Relaxed structures from a DFT study of C2H2 adsorbed on bare TiN(100)

They can include metastable forms and reference structures, such as a clean host or a free molecule. Learned potentials proposed many of the starting structures, and made any amorphous part.

A slab (2 C, 2 H, 52 N and 52 Ti atoms), relaxed in r2SCAN+rVV10 with the first 52 atoms held:
108
Lattice="10.77 0 0 0 10.77 0 0 0 27" pbc="T T F"
N 0 0 5
Ti 2.071 0.414 5
N 4.142 0.828 5
Ti 6.213 1.243 5
N 8.285 1.657 5
Ti 10.356 2.071 5
N 1.657 2.485 5
Ti 3.728 2.9 5
N 5.799 3.314 5
Ti 7.87 3.728 5
N 9.941 4.142 5
Ti 1.243 4.557 5
N 3.314 4.971 5
Ti 5.385 5.385 5
N 7.456 5.799 5
Ti 9.527 6.213 5
N 0.828 6.628 5
Ti 2.9 7.042 5
N 4.971 7.456 5
Ti 7.042 7.87 5
N 9.113 8.285 5
Ti 0.414 8.699 5
N 2.485 9.113 5
Ti 4.557 9.527 5
N 6.628 9.941 5
Ti 8.699 10.356 5
Ti 0 0 7.112
N 2.071 0.414 7.112
Ti 4.142 0.828 7.112
N 6.213 1.243 7.112
Ti 8.285 1.657 7.112
N 10.356 2.071 7.112
Ti 1.657 2.485 7.112
N 3.728 2.9 7.112
Ti 5.799 3.314 7.112
N 7.87 3.728 7.112
Ti 9.941 4.142 7.112
N 1.243 4.557 7.112
Ti 3.314 4.971 7.112
N 5.385 5.385 7.112
Ti 7.456 5.799 7.112
N 9.527 6.213 7.112
Ti 0.828 6.628 7.112
N 2.9 7.042 7.112
Ti 4.971 7.456 7.112
N 7.042 7.87 7.112
Ti 9.113 8.285 7.112
N 0.414 8.699 7.112
Ti 2.485 9.113 7.112
N 4.557 9.527 7.112
Ti 6.628 9.941 7.112
N 8.699 10.356 7.112
N 0.001 0.001 9.237
Ti 2.074 0.416 9.228
N 4.145 0.834 9.247
Ti 6.208 1.288 9.223
N 8.284 1.655 9.238
Ti 10.351 2.069 9.215
N 1.665 2.489 9.244
Ti 3.773 2.909 9.224
N 5.799 3.314 9.242
Ti 7.826 3.719 9.224
N 9.934 4.138 9.244
Ti 1.248 4.559 9.214
N 3.314 4.973 9.238
Ti 5.391 5.339 9.223
N 7.453 5.793 9.247
Ti 9.525 6.211 9.228
N 0.828 6.627 9.237
Ti 2.899 7.05 9.221
N 4.971 7.451 9.245
Ti 7.042 7.856 9.223
N 9.11 8.28 9.24
Ti 0.414 8.699 9.224
N 2.488 9.118 9.24
Ti 4.557 9.542 9.223
N 6.627 9.947 9.245
Ti 8.7 10.348 9.221
Ti 0.003 0.002 11.23
Ti 4.155 0.849 11.246
Ti 8.286 1.655 11.224
Ti 1.646 2.487 11.227
Ti 9.952 4.14 11.227
Ti 3.312 4.972 11.224
Ti 7.444 5.779 11.246
Ti 0.826 6.626 11.23
Ti 4.97 7.468 11.228
Ti 9.107 8.278 11.232
Ti 2.492 9.12 11.232
Ti 6.629 9.929 11.228
N 6.235 1.225 11.328
N 3.704 2.911 11.326
N 7.895 3.716 11.326
N 5.364 5.402 11.328
N 2.072 0.423 11.384
N 10.355 2.07 11.377
N 1.243 4.558 11.377
N 9.526 6.205 11.384
N 2.899 7.049 11.376
N 7.038 7.862 11.384
N 0.414 8.699 11.381
N 4.561 9.536 11.384
N 8.699 10.349 11.376
Ti 5.799 3.314 11.825
C 5.422 2.774 13.754
C 6.176 3.85 13.755
H 4.99 2.159 14.543
H 6.609 4.465 14.544

A slab (2 C, 2 H, 52 N and 52 Ti atoms), relaxed in r2SCAN+rVV10 with the first 52 atoms held:
108
Lattice="10.77 0 0 0 10.77 0 0 0 27" pbc="T T F"
N 0 0 5
Ti 2.071 0.414 5
N 4.142 0.828 5
Ti 6.213 1.243 5
N 8.285 1.657 5
Ti 10.356 2.071 5
N 1.657 2.485 5
Ti 3.728 2.9 5
N 5.799 3.314 5
Ti 7.87 3.728 5
N 9.941 4.142 5
Ti 1.243 4.557 5
N 3.314 4.971 5
Ti 5.385 5.385 5
N 7.456 5.799 5
Ti 9.527 6.213 5
N 0.828 6.628 5
Ti 2.9 7.042 5
N 4.971 7.456 5
Ti 7.042 7.87 5
N 9.113 8.285 5
Ti 0.414 8.699 5
N 2.485 9.113 5
Ti 4.557 9.527 5
N 6.628 9.941 5
Ti 8.699 10.356 5
Ti 0 0 7.112
N 2.071 0.414 7.112
Ti 4.142 0.828 7.112
N 6.213 1.243 7.112
Ti 8.285 1.657 7.112
N 10.356 2.071 7.112
Ti 1.657 2.485 7.112
N 3.728 2.9 7.112
Ti 5.799 3.314 7.112
N 7.87 3.728 7.112
Ti 9.941 4.142 7.112
N 1.243 4.557 7.112
Ti 3.314 4.971 7.112
N 5.385 5.385 7.112
Ti 7.456 5.799 7.112
N 9.527 6.213 7.112
Ti 0.828 6.628 7.112
N 2.9 7.042 7.112
Ti 4.971 7.456 7.112
N 7.042 7.87 7.112
Ti 9.113 8.285 7.112
N 0.414 8.699 7.112
Ti 2.485 9.113 7.112
N 4.557 9.527 7.112
Ti 6.628 9.941 7.112
N 8.699 10.356 7.112
N 0 0 9.242
Ti 2.026 0.405 9.225
N 4.134 0.825 9.244
Ti 6.219 1.245 9.215
N 8.285 1.659 9.238
Ti 10.361 2.025 9.223
N 1.654 2.479 9.247
Ti 3.726 2.897 9.228
N 5.798 3.313 9.237
Ti 7.869 3.736 9.221
N 9.942 4.137 9.245
Ti 1.242 4.542 9.222
N 3.311 4.966 9.24
Ti 5.385 5.385 9.224
N 7.459 5.804 9.24
Ti 9.528 6.228 9.223
N 0.828 6.633 9.245
Ti 2.901 7.034 9.221
N 4.971 7.457 9.237
Ti 7.044 7.872 9.228
N 9.116 8.29 9.247
Ti 0.409 8.744 9.223
N 2.485 9.111 9.238
Ti 4.551 9.525 9.215
N 6.636 9.945 9.244
Ti 8.743 10.365 9.224
Ti 4.153 0.827 11.228
Ti 8.284 1.659 11.224
Ti 1.643 2.465 11.246
Ti 5.796 3.312 11.23
Ti 9.94 4.155 11.228
Ti 3.307 4.964 11.232
Ti 7.463 5.806 11.233
Ti 0.83 6.615 11.228
Ti 4.974 7.458 11.23
Ti 9.126 8.304 11.247
Ti 2.487 9.111 11.224
Ti 6.617 9.943 11.227
N 2.093 0.402 11.329
N 10.334 2.09 11.328
N 0.436 8.679 11.325
N 8.675 10.368 11.326
N 6.214 1.244 11.377
N 3.727 2.891 11.384
N 7.87 3.735 11.376
N 1.238 4.548 11.384
N 5.385 5.385 11.381
N 9.532 6.222 11.384
N 2.9 7.035 11.376
N 7.043 7.879 11.384
N 4.556 9.526 11.377
Ti 10.768 10.767 11.825
C 0.348 0.536 13.759
C 10.402 10.204 13.751
H 9.989 9.569 14.534
H 0.754 1.162 14.553

A slab (2 C, 2 H, 52 N and 52 Ti atoms), relaxed in rev-vdW-DF2 with the first 52 atoms held:
108
Lattice="10.7851 0 0 0 10.7851 0 0 0 27.0378" pbc="T T F"
N 0 0 5.007
Ti 2.074 0.415 5.007
N 4.148 0.829 5.007
Ti 6.222 1.245 5.007
N 8.297 1.659 5.007
Ti 10.37 2.074 5.007
N 1.659 2.489 5.007
Ti 3.733 2.904 5.007
N 5.807 3.319 5.007
Ti 7.881 3.733 5.007
N 9.955 4.148 5.007
Ti 1.245 4.563 5.007
N 3.319 4.978 5.007
Ti 5.393 5.393 5.007
N 7.466 5.807 5.007
Ti 9.54 6.222 5.007
N 0.829 6.637 5.007
Ti 2.904 7.052 5.007
N 4.978 7.466 5.007
Ti 7.052 7.881 5.007
N 9.126 8.297 5.007
Ti 0.415 8.711 5.007
N 2.489 9.126 5.007
Ti 4.563 9.54 5.007
N 6.637 9.955 5.007
Ti 8.711 10.37 5.007
Ti 0 0 7.122
N 2.074 0.415 7.122
Ti 4.148 0.829 7.122
N 6.222 1.245 7.122
Ti 8.297 1.659 7.122
N 10.37 2.074 7.122
Ti 1.659 2.489 7.122
N 3.733 2.904 7.122
Ti 5.807 3.319 7.122
N 7.881 3.733 7.122
Ti 9.955 4.148 7.122
N 1.245 4.563 7.122
Ti 3.319 4.978 7.122
N 5.393 5.393 7.122
Ti 7.466 5.807 7.122
N 9.54 6.222 7.122
Ti 0.829 6.637 7.122
N 2.904 7.052 7.122
Ti 4.978 7.466 7.122
N 7.052 7.881 7.122
Ti 9.126 8.297 7.122
N 0.415 8.711 7.122
Ti 2.489 9.126 7.122
N 4.563 9.54 7.122
Ti 6.637 9.955 7.122
N 8.711 10.37 7.122
Ti 2.102 0.419 9.237
Ti 6.191 1.266 9.234
Ti 10.37 2.074 9.223
Ti 3.764 2.882 9.234
Ti 7.853 3.729 9.237
Ti 1.246 4.566 9.231
Ti 5.398 5.36 9.236
Ti 9.54 6.22 9.234
Ti 2.904 7.063 9.229
Ti 7.052 7.87 9.229
Ti 0.415 8.713 9.234
Ti 4.558 9.572 9.236
Ti 8.71 10.367 9.231
N 0.006 0.003 9.253
N 4.15 0.832 9.27
N 8.292 1.658 9.255
N 1.664 2.49 9.254
N 5.805 3.316 9.27
N 9.949 4.144 9.253
N 3.32 4.976 9.255
N 7.465 5.803 9.258
N 0.831 6.638 9.251
N 4.978 7.467 9.256
N 9.125 8.295 9.251
N 2.491 9.13 9.258
N 6.636 9.957 9.255
Ti 10.782 0.006 11.242
Ti 8.298 1.653 11.243
Ti 1.657 2.495 11.243
Ti 9.959 4.142 11.242
Ti 3.316 4.979 11.244
Ti 0.831 6.635 11.245
Ti 4.978 7.467 11.241
Ti 9.124 8.298 11.245
Ti 6.64 9.954 11.244
N 6.268 1.213 11.276
N 3.688 2.935 11.276
Ti 7.464 5.805 11.255
Ti 2.492 9.128 11.255
N 2.075 0.418 11.404
N 10.37 2.074 11.388
N 7.88 3.73 11.404
N 1.243 4.566 11.393
N 5.389 5.39 11.405
N 9.542 6.221 11.394
N 2.903 7.057 11.39
N 7.052 7.876 11.39
N 0.414 8.712 11.394
N 4.566 9.543 11.405
N 8.712 10.367 11.393
Ti 4.143 0.825 11.508
Ti 5.812 3.323 11.508
C 4.601 1.513 13.512
C 5.355 2.635 13.513
H 4.276 1.032 14.456
H 5.681 3.117 14.456

A slab (2 C, 2 H, 52 N and 52 Ti atoms), relaxed in vdW-DF2 with the first 52 atoms held:
108
Lattice="11.0371 0 0 0 11.0371 0 0 0 27.6696" pbc="T T F"
N 0 0 5.124
Ti 2.122 0.424 5.124
N 4.245 0.849 5.124
Ti 6.367 1.274 5.124
N 8.491 1.698 5.124
Ti 10.613 2.122 5.124
N 1.698 2.547 5.124
Ti 3.821 2.972 5.124
N 5.943 3.396 5.124
Ti 8.065 3.821 5.124
N 10.188 4.245 5.124
Ti 1.274 4.67 5.124
N 3.396 5.094 5.124
Ti 5.519 5.519 5.124
N 7.641 5.943 5.124
Ti 9.763 6.367 5.124
N 0.849 6.792 5.124
Ti 2.972 7.217 5.124
N 5.094 7.641 5.124
Ti 7.217 8.065 5.124
N 9.339 8.491 5.124
Ti 0.424 8.915 5.124
N 2.547 9.339 5.124
Ti 4.67 9.763 5.124
N 6.792 10.188 5.124
Ti 8.915 10.613 5.124
Ti 0 0 7.288
N 2.122 0.424 7.288
Ti 4.245 0.849 7.288
N 6.367 1.274 7.288
Ti 8.491 1.698 7.288
N 10.613 2.122 7.288
Ti 1.698 2.547 7.288
N 3.821 2.972 7.288
Ti 5.943 3.396 7.288
N 8.065 3.821 7.288
Ti 10.188 4.245 7.288
N 1.274 4.67 7.288
Ti 3.396 5.094 7.288
N 5.519 5.519 7.288
Ti 7.641 5.943 7.288
N 9.763 6.367 7.288
Ti 0.849 6.792 7.288
N 2.972 7.217 7.288
Ti 5.094 7.641 7.288
N 7.217 8.065 7.288
Ti 9.339 8.491 7.288
N 0.424 8.915 7.288
Ti 2.547 9.339 7.288
N 4.67 9.763 7.288
Ti 6.792 10.188 7.288
N 8.915 10.613 7.288
Ti 10.613 2.123 9.44
Ti 1.276 4.674 9.448
Ti 2.973 7.231 9.447
Ti 7.215 8.051 9.447
Ti 8.911 10.608 9.448
N 0.007 0.005 9.482
Ti 2.162 0.431 9.457
N 4.247 0.851 9.478
Ti 6.325 1.304 9.463
N 8.486 1.696 9.481
N 1.702 2.549 9.48
Ti 3.863 2.941 9.463
N 5.941 3.394 9.478
Ti 8.027 3.814 9.457
N 10.181 4.241 9.482
N 3.398 5.094 9.481
Ti 5.525 5.473 9.456
N 7.638 5.937 9.487
Ti 9.762 6.365 9.453
N 0.851 6.794 9.478
N 5.094 7.641 9.488
N 9.337 8.489 9.478
Ti 0.425 8.917 9.453
N 2.55 9.346 9.487
Ti 4.663 9.809 9.456
N 6.79 10.188 9.481
Ti 11.032 0.005 11.512
N 6.412 1.245 11.531
Ti 8.495 1.692 11.508
Ti 1.692 2.553 11.508
N 3.776 3 11.531
Ti 10.193 4.24 11.512
Ti 3.391 5.098 11.509
Ti 7.635 5.937 11.527
Ti 0.851 6.792 11.515
Ti 5.094 7.641 11.512
Ti 9.337 8.49 11.515
Ti 2.553 9.345 11.527
Ti 6.797 10.184 11.509
N 10.613 2.123 11.646
N 1.27 4.673 11.648
N 9.764 6.366 11.648
N 2.971 7.223 11.647
N 7.217 8.059 11.647
N 0.425 8.917 11.648
N 8.918 10.609 11.648
N 2.132 0.432 11.669
N 8.056 3.814 11.669
N 5.514 5.509 11.671
N 4.674 9.773 11.671
Ti 4.243 0.849 11.848
Ti 5.946 3.398 11.848
C 4.717 1.561 13.859
C 5.471 2.686 13.858
H 4.397 1.087 14.797
H 5.791 3.159 14.797

A slab (2 C, 2 H, 52 N and 52 Ti atoms), relaxed in RPBE with the first 52 atoms held:
108
Lattice="10.896 0 0 0 10.896 0 0 0 27.3159" pbc="T T F"
N 0 0 5.059
Ti 2.095 0.419 5.059
N 4.191 0.838 5.059
Ti 6.286 1.258 5.059
N 8.382 1.676 5.059
Ti 10.477 2.095 5.059
N 1.676 2.514 5.059
Ti 3.772 2.934 5.059
N 5.867 3.353 5.059
Ti 7.962 3.772 5.059
N 10.057 4.191 5.059
Ti 1.258 4.61 5.059
N 3.353 5.029 5.059
Ti 5.448 5.448 5.059
N 7.543 5.867 5.059
Ti 9.639 6.286 5.059
N 0.838 6.706 5.059
Ti 2.934 7.124 5.059
N 5.029 7.543 5.059
Ti 7.124 7.962 5.059
N 9.22 8.382 5.059
Ti 0.419 8.801 5.059
N 2.514 9.22 5.059
Ti 4.61 9.639 5.059
N 6.706 10.057 5.059
Ti 8.801 10.477 5.059
Ti 0 0 7.195
N 2.095 0.419 7.195
Ti 4.191 0.838 7.195
N 6.286 1.258 7.195
Ti 8.382 1.676 7.195
N 10.477 2.095 7.195
Ti 1.676 2.514 7.195
N 3.772 2.934 7.195
Ti 5.867 3.353 7.195
N 7.962 3.772 7.195
Ti 10.057 4.191 7.195
N 1.258 4.61 7.195
Ti 3.353 5.029 7.195
N 5.448 5.448 7.195
Ti 7.543 5.867 7.195
N 9.639 6.286 7.195
Ti 0.838 6.706 7.195
N 2.934 7.124 7.195
Ti 5.029 7.543 7.195
N 7.124 7.962 7.195
Ti 9.22 8.382 7.195
N 0.419 8.801 7.195
Ti 2.514 9.22 7.195
N 4.61 9.639 7.195
Ti 6.706 10.057 7.195
N 8.801 10.477 7.195
N 0.007 0.004 9.346
Ti 2.127 0.424 9.336
Ti 6.252 1.282 9.336
N 8.377 1.675 9.348
Ti 10.477 2.095 9.322
N 1.681 2.516 9.348
Ti 3.806 2.909 9.336
Ti 7.931 3.767 9.336
N 10.051 4.187 9.346
Ti 1.259 4.614 9.329
N 3.354 5.028 9.348
Ti 5.454 5.411 9.336
Ti 9.638 6.284 9.333
N 0.84 6.707 9.344
Ti 2.934 7.137 9.328
N 5.029 7.543 9.35
Ti 7.124 7.949 9.328
N 9.218 8.38 9.344
Ti 0.42 8.803 9.333
Ti 4.604 9.675 9.336
N 6.704 10.059 9.348
Ti 8.799 10.473 9.329
N 4.193 0.841 9.366
N 5.865 3.35 9.366
N 7.54 5.861 9.352
N 2.517 9.225 9.352
Ti 10.893 0.006 11.349
Ti 8.387 1.668 11.349
Ti 1.671 2.522 11.349
Ti 10.06 4.185 11.349
Ti 5.029 7.543 11.349
N 6.337 1.223 11.395
N 3.721 2.968 11.395
Ti 3.348 5.032 11.35
Ti 7.54 5.866 11.363
Ti 0.84 6.704 11.352
Ti 9.218 8.383 11.352
Ti 2.518 9.221 11.363
Ti 6.71 10.054 11.35
N 2.097 0.423 11.53
N 10.477 2.095 11.513
N 7.96 3.768 11.53
N 1.254 4.614 11.517
N 5.444 5.445 11.532
N 9.64 6.285 11.518
N 2.932 7.131 11.515
N 7.126 7.956 11.515
N 0.418 8.802 11.518
N 4.614 9.642 11.532
N 8.803 10.473 11.517
Ti 4.186 0.835 11.646
Ti 5.872 3.356 11.646
C 4.651 1.532 13.664
C 5.407 2.659 13.664
H 4.329 1.054 14.611
H 5.729 3.137 14.611

A slab (52 N and 52 Ti atoms), relaxed in RPBE with the first 52 atoms held:
104
Lattice="10.896 0 0 0 10.896 0 0 0 27.3159" pbc="T T F"
N 0 0 5.059
Ti 2.095 0.419 5.059
N 4.191 0.838 5.059
Ti 6.286 1.258 5.059
N 8.382 1.676 5.059
Ti 10.477 2.095 5.059
N 1.676 2.514 5.059
Ti 3.772 2.934 5.059
N 5.867 3.353 5.059
Ti 7.962 3.772 5.059
N 10.057 4.191 5.059
Ti 1.258 4.61 5.059
N 3.353 5.029 5.059
Ti 5.448 5.448 5.059
N 7.543 5.867 5.059
Ti 9.639 6.286 5.059
N 0.838 6.706 5.059
Ti 2.934 7.124 5.059
N 5.029 7.543 5.059
Ti 7.124 7.962 5.059
N 9.22 8.382 5.059
Ti 0.419 8.801 5.059
N 2.514 9.22 5.059
Ti 4.61 9.639 5.059
N 6.706 10.057 5.059
Ti 8.801 10.477 5.059
Ti 0 0 7.195
N 2.095 0.419 7.195
Ti 4.191 0.838 7.195
N 6.286 1.258 7.195
Ti 8.382 1.676 7.195
N 10.477 2.095 7.195
Ti 1.676 2.514 7.195
N 3.772 2.934 7.195
Ti 5.867 3.353 7.195
N 7.962 3.772 7.195
Ti 10.057 4.191 7.195
N 1.258 4.61 7.195
Ti 3.353 5.029 7.195
N 5.448 5.448 7.195
Ti 7.543 5.867 7.195
N 9.639 6.286 7.195
Ti 0.838 6.706 7.195
N 2.934 7.124 7.195
Ti 5.029 7.543 7.195
N 7.124 7.962 7.195
Ti 9.22 8.382 7.195
N 0.419 8.801 7.195
Ti 2.514 9.22 7.195
N 4.61 9.639 7.195
Ti 6.706 10.057 7.195
N 8.801 10.477 7.195
N 0 0 9.345
Ti 2.095 0.419 9.329
N 4.191 0.838 9.345
Ti 6.286 1.257 9.329
N 8.382 1.676 9.345
Ti 10.477 2.095 9.329
N 1.676 2.514 9.345
Ti 3.772 2.933 9.329
N 5.867 3.353 9.345
Ti 7.962 3.772 9.329
N 10.058 4.191 9.345
Ti 1.257 4.61 9.329
N 3.353 5.029 9.345
Ti 5.448 5.448 9.329
N 7.543 5.867 9.345
Ti 9.639 6.286 9.329
N 0.838 6.705 9.345
Ti 2.933 7.124 9.329
N 5.029 7.543 9.345
Ti 7.124 7.962 9.329
N 9.22 8.381 9.345
Ti 0.419 8.801 9.329
N 2.514 9.22 9.345
Ti 4.61 9.639 9.329
N 6.705 10.058 9.345
Ti 8.801 10.477 9.329
Ti 0 0 11.35
Ti 4.191 0.838 11.35
Ti 8.382 1.676 11.35
Ti 1.676 2.515 11.35
Ti 5.867 3.353 11.35
Ti 10.058 4.191 11.35
Ti 3.353 5.029 11.35
Ti 7.543 5.867 11.35
Ti 0.838 6.705 11.35
Ti 5.029 7.543 11.35
Ti 9.22 8.381 11.35
Ti 2.514 9.22 11.35
Ti 6.705 10.058 11.35
N 2.095 0.419 11.521
N 6.286 1.257 11.521
N 10.477 2.095 11.521
N 3.772 2.933 11.521
N 7.962 3.772 11.521
N 1.257 4.61 11.521
N 5.448 5.448 11.521
N 9.639 6.286 11.521
N 2.933 7.124 11.521
N 7.124 7.962 11.521
N 0.419 8.801 11.521
N 4.61 9.639 11.521
N 8.801 10.477 11.521
